Relaxed structures: P63/mmc Mg(10-10) on Pnma SrCaSn(101)

4 cells of Mg(10-10) on 1 of SrCaSn(101), with [0001] along [010]; the film is strained by +1.6% and −1.8% in the plane and −0.1% along its normal. The learned potential PET-MAD placed the film on the substrate, for up to three pairs of terminations. DFT then relaxed up to 6 Å on each side of the interface, with the rest of the substrate held and the rest of the film rigid, and the same atoms of each slab alone.

The interface (Ca16Mg40Sn16Sr16), relaxed in r2SCAN+rVV10:
88
Lattice="5.1412 0 0 0 12.7726 0 0 0 50.4" pbc="T T F"
Sr 3.864 11.065 6.627
Sn 1.286 0.686 6.899
Sr 1.282 3.962 7.104
Ca 3.853 7.126 7.433
Sn 1.283 8.778 8.006
Ca 3.856 1.506 8.388
Ca 1.289 11.661 9.421
Sn 3.854 4.572 9.508
Ca 1.282 6.378 10.182
Sr 3.855 9.089 10.725
Sr 1.285 2.364 10.973
Sn 3.86 12.498 11.132
Sr 3.856 5.305 13.02
Sn 1.285 7.999 12.979
Sr 1.285 11.452 13.293
Ca 3.856 1.41 13.776
Sn 1.285 3.196 14.367
Ca 3.856 8.819 14.672
Ca 1.285 6.143 15.663
Sn 3.856 11.766 15.969
Ca 1.285 0.779 16.56
Sr 3.856 3.51 17.042
Sr 1.285 9.657 17.316
Sn 3.856 6.963 17.357
Sn 1.285 2.452 19.31
Sr 3.856 12.531 19.351
Sr 1.285 5.905 19.624
Ca 3.856 8.636 20.107
Sn 1.285 10.422 20.698
Ca 3.856 3.272 21.003
Ca 1.285 0.596 21.994
Sn 3.856 6.219 22.3
Ca 1.285 8.005 22.891
Sr 3.856 10.736 23.373
Sr 1.285 4.11 23.647
Sn 3.856 1.416 23.687
Sr 3.855 7.005 25.635
Sn 1.283 9.685 25.592
Sr 1.283 0.399 25.999
Ca 3.854 3.032 26.439
Sn 1.284 4.81 27.046
Ca 3.853 10.512 27.211
Ca 1.284 7.802 28.277
Sn 3.851 0.659 28.592
Sr 3.855 5.26 29.296
Ca 1.281 2.381 29.606
Sn 3.855 8.682 29.739
Sr 1.279 11.27 29.797
Mg 3.845 0.615 31.664
Mg 3.842 3.688 32.247
Mg 3.839 7.056 32.172
Mg 3.842 10.262 32.182
Mg 1.27 5.33 32.686
Mg 1.269 8.644 32.872
Mg 1.272 2.123 33.007
Mg 1.272 11.854 33.113
Mg 3.84 5.412 34.839
Mg 3.839 8.609 34.848
Mg 3.841 2.125 34.866
Mg 3.841 11.802 34.89
Mg 1.269 3.805 35.7
Mg 1.269 6.99 35.695
Mg 1.27 0.601 35.834
Mg 1.269 10.176 35.794
Mg 3.84 0.599 37.637
Mg 3.84 3.792 37.637
Mg 3.84 6.985 37.637
Mg 3.84 10.178 37.637
Mg 1.269 2.194 38.527
Mg 1.269 5.387 38.527
Mg 1.269 8.58 38.527
Mg 1.269 11.774 38.527
Mg 3.843 2.195 40.392
Mg 3.843 5.388 40.392
Mg 3.843 8.581 40.392
Mg 3.843 11.774 40.392
Mg 1.272 0.598 41.225
Mg 1.272 3.791 41.225
Mg 1.272 6.984 41.225
Mg 1.272 10.177 41.225
Mg 3.845 0.594 43.156
Mg 3.845 3.788 43.156
Mg 3.845 6.981 43.156
Mg 3.845 10.174 43.156
Mg 1.274 2.192 43.912
Mg 1.274 5.385 43.912
Mg 1.274 8.578 43.912
Mg 1.274 11.771 43.912

The strained slab of P63/mmc Mg(10-10) alone (Mg40), relaxed in r2SCAN+rVV10:
40
Lattice="5.1412 0 0 0 12.7726 0 0 0 25.6" pbc="T T F"
Mg 3.834 0.594 6.927
Mg 3.834 3.787 6.927
Mg 3.834 6.98 6.927
Mg 3.834 10.173 6.927
Mg 1.263 2.19 7.672
Mg 1.263 5.383 7.672
Mg 1.263 8.576 7.672
Mg 1.263 11.77 7.672
Mg 3.832 2.192 9.635
Mg 3.832 5.385 9.635
Mg 3.832 8.578 9.635
Mg 3.832 11.771 9.635
Mg 1.261 0.595 10.475
Mg 1.261 3.788 10.475
Mg 1.261 6.981 10.475
Mg 1.261 10.174 10.475
Mg 3.83 0.595 12.354
Mg 3.83 3.788 12.354
Mg 3.83 6.981 12.354
Mg 3.83 10.174 12.354
Mg 1.259 2.191 13.244
Mg 1.259 5.384 13.244
Mg 1.259 8.577 13.244
Mg 1.259 11.77 13.244
Mg 3.833 2.191 15.109
Mg 3.833 5.384 15.109
Mg 3.833 8.578 15.109
Mg 3.833 11.771 15.109
Mg 1.262 0.594 15.942
Mg 1.262 3.787 15.942
Mg 1.262 6.98 15.942
Mg 1.262 10.173 15.942
Mg 3.835 0.591 17.873
Mg 3.835 3.784 17.873
Mg 3.835 6.977 17.873
Mg 3.835 10.17 17.873
Mg 1.264 2.188 18.629
Mg 1.264 5.381 18.629
Mg 1.264 8.575 18.629
Mg 1.264 11.768 18.629
